Relaxed crystal structures

Nd2SbO (P4/nmm), relaxed in r2SCAN:
{"group": "P4/nmm", "origin": 2, "cell": {"a": 4.621, "c": 9.111}, "sites": [["Nd", "2a", 0.75, 0.25, 0], ["Nd", "2c", 0.25, 0.25, 0.3454], ["Sb", "2c", 0.25, 0.25, 0.7033], ["O", "2c", 0.25, 0.25, 0.0817]]}

Nd2BiO (P4/nmm), relaxed in r2SCAN:
{"group": "P4/nmm", "origin": 2, "cell": {"a": 4.66, "c": 9.203}, "sites": [["Nd", "2a", 0.75, 0.25, 0], ["Nd", "2c", 0.25, 0.25, 0.3419], ["Bi", "2c", 0.25, 0.25, 0.7023], ["O", "2c", 0.25, 0.25, 0.0804]]}

Na2BaO (P4/nmm), relaxed in r2SCAN:
{"group": "P4/nmm", "origin": 2, "cell": {"a": 3.907, "c": 30.724}, "sites": [["Na", "2c", 0.25, 0.25, 0.2155], ["Na", "2c", 0.25, 0.25, 0.7061], ["Na", "2c", 0.25, 0.25, 0.3772], ["Na", "2c", 0.25, 0.25, 0.541], ["Ba", "2c", 0.25, 0.25, 0.0455], ["Ba", "2c", 0.25, 0.25, 0.8653], ["O", "2c", 0.25, 0.25, 0.1323], ["O", "2c", 0.25, 0.25, 0.9525]]}

Li2InO (P-3m1), relaxed in r2SCAN:
{"group": "P-3m1", "cell": {"a": 3.229, "c": 22.889}, "sites": [["Li", "2d", "1/3", "2/3", 0.9709], ["Li", "2c", 0, 0, 0.087], ["Li", "2d", "1/3", "2/3", 0.1455], ["Li", "2d", "1/3", "2/3", 0.7968], ["In", "2c", 0, 0, 0.317], ["In", "2d", "1/3", "2/3", 0.4405], ["O", "2d", "1/3", "2/3", 0.0581], ["O", "2c", 0, 0, 0.1741]]}

Na2BaO (I4/mmm), relaxed in r2SCAN:
{"group": "I4/mmm", "cell": {"a": 3.917, "c": 75.538}, "sites": [["Na", "4e", 0, 0, 0.3944], ["Na", "4e", 0, 0, 0.1373], ["Na", "4e", 0, 0, 0.3296], ["Na", "4e", 0, 0, 0.2024], ["Na", "4e", 0, 0, 0.2662], ["Ba", "2a", 0, 0, 0], ["Ba", "4e", 0, 0, 0.4633], ["Ba", "4e", 0, 0, 0.0729], ["O", "2b", 0, 0, 0.5], ["O", "4e", 0, 0, 0.0372], ["O", "4e", 0, 0, 0.4277]]}

Li2SrO (P4/nmm), relaxed in r2SCAN:
{"group": "P4/nmm", "origin": 2, "cell": {"a": 3.656, "c": 22.617}, "sites": [["Li", "2c", 0.25, 0.25, 0.2554], ["Li", "2c", 0.25, 0.25, 0.6674], ["Li", "2c", 0.25, 0.25, 0.3932], ["Li", "2c", 0.25, 0.25, 0.5323], ["Sr", "2c", 0.25, 0.25, 0.057], ["Sr", "2c", 0.25, 0.25, 0.8297], ["O", "2c", 0.25, 0.25, 0.1693], ["O", "2c", 0.25, 0.25, 0.9424]]}

Li2CaO (P4/nmm), relaxed in r2SCAN:
{"group": "P4/nmm", "origin": 2, "cell": {"a": 3.387, "c": 24.031}, "sites": [["Li", "2c", 0.25, 0.25, 0.2313], ["Li", "2c", 0.25, 0.25, 0.6899], ["Li", "2c", 0.25, 0.25, 0.3862], ["Li", "2c", 0.25, 0.25, 0.5391], ["Ca", "2c", 0.25, 0.25, 0.0499], ["Ca", "2c", 0.25, 0.25, 0.8509], ["O", "2c", 0.25, 0.25, 0.1488], ["O", "2c", 0.25, 0.25, 0.9498]]}

Na2SrO (P4/nmm), no spin, relaxed in r2SCAN:
{"group": "P4/nmm", "origin": 2, "cell": {"a": 3.65, "c": 31.673}, "sites": [["Na", "2c", 0.25, 0.25, 0.2013], ["Na", "2c", 0.25, 0.25, 0.717], ["Na", "2c", 0.25, 0.25, 0.3697], ["Na", "2c", 0.25, 0.25, 0.5435], ["Sr", "2c", 0.25, 0.25, 0.0408], ["Sr", "2c", 0.25, 0.25, 0.8786], ["O", "2c", 0.25, 0.25, 0.1205], ["O", "2c", 0.25, 0.25, 0.9587]]}

CaIn2O (P4/nmm), no spin, relaxed in r2SCAN:
{"group": "P4/nmm", "origin": 2, "cell": {"a": 3.33, "c": 29.382}, "sites": [["In", "2c", 0.25, 0.25, 0.2174], ["In", "2c", 0.25, 0.25, 0.6999], ["In", "2c", 0.25, 0.25, 0.3812], ["In", "2c", 0.25, 0.25, 0.5396], ["Ca", "2c", 0.25, 0.25, 0.041], ["Ca", "2c", 0.25, 0.25, 0.8765], ["O", "2c", 0.25, 0.25, 0.1212], ["O", "2c", 0.25, 0.25, 0.9583]]}

BaTl2O (P4/nmm), relaxed in r2SCAN:
{"group": "P4/nmm", "origin": 2, "cell": {"a": 3.89, "c": 27.37}, "sites": [["Tl", "2c", 0.25, 0.25, 0.2491], ["Tl", "2c", 0.25, 0.25, 0.6821], ["Tl", "2c", 0.25, 0.25, 0.3912], ["Tl", "2c", 0.25, 0.25, 0.5367], ["Ba", "2c", 0.25, 0.25, 0.0511], ["Ba", "2c", 0.25, 0.25, 0.8472], ["O", "2c", 0.25, 0.25, 0.1466], ["O", "2c", 0.25, 0.25, 0.9451]]}

Li2CaO (P4/nmm), relaxed in r2SCAN:
{"group": "P4/nmm", "origin": 2, "cell": {"a": 3.388, "c": 36.201}, "sites": [["Li", "2c", 0.25, 0.25, 0.2199], ["Li", "2c", 0.25, 0.25, 0.7279], ["Li", "2c", 0.25, 0.25, 0.3232], ["Li", "2c", 0.25, 0.25, 0.6269], ["Li", "2c", 0.25, 0.25, 0.4238], ["Li", "2c", 0.25, 0.25, 0.5255], ["Ca", "2c", 0.25, 0.25, 0.0993], ["Ca", "2c", 0.25, 0.25, 0.9669], ["Ca", "2c", 0.25, 0.25, 0.8348], ["O", "2c", 0.25, 0.25, 0.165], ["O", "2c", 0.25, 0.25, 0.0331], ["O", "2c", 0.25, 0.25, 0.9005]]}

Li2CaO (P3m1), relaxed in r2SCAN:
{"group": "P3m1", "cell": {"a": 3.346, "c": 31.089}, "sites": [["O", "1a", 0, 0, 0], ["Ca", "1b", "1/3", "2/3", 0.0411], ["O", "1c", "2/3", "1/3", 0.0898], ["Ca", "1a", 0, 0, 0.1309], ["O", "1b", "1/3", "2/3", 0.1796], ["Ca", "1c", "2/3", "1/3", 0.2207], ["O", "1a", 0, 0, 0.2695], ["Ca", "1b", "1/3", "2/3", 0.3113], ["Li", "1c", "2/3", "1/3", 0.4056], ["Li", "1a", 0, 0, 0.4873], ["Li", "1b", "1/3", "2/3", 0.5666], ["Li", "1c", "2/3", "1/3", 0.6452], ["Li", "1a", 0, 0, 0.7232], ["Li", "1b", "1/3", "2/3", 0.8016], ["Li", "1a", 0, 0, 0.8785], ["Li", "1c", "2/3", "1/3", 0.973]]}

Li2CaO (P3m1), no spin, relaxed in r2SCAN:
{"group": "P3m1", "cell": {"a": 3.346, "c": 31.304}, "sites": [["O", "1a", 0, 0, 0], ["Ca", "1b", "1/3", "2/3", 0.0408], ["O", "1c", "2/3", "1/3", 0.0893], ["Ca", "1a", 0, 0, 0.13], ["O", "1b", "1/3", "2/3", 0.1785], ["Ca", "1c", "2/3", "1/3", 0.2193], ["O", "1a", 0, 0, 0.2678], ["Ca", "1b", "1/3", "2/3", 0.3093], ["Li", "1c", "2/3", "1/3", 0.4031], ["Li", "1a", 0, 0, 0.4834], ["Li", "1b", "1/3", "2/3", 0.5622], ["Li", "1c", "2/3", "1/3", 0.6406], ["Li", "1a", 0, 0, 0.7186], ["Li", "1c", "2/3", "1/3", 0.7955], ["Li", "1b", "1/3", "2/3", 0.8715], ["Li", "1c", "2/3", "1/3", 0.9729]]}
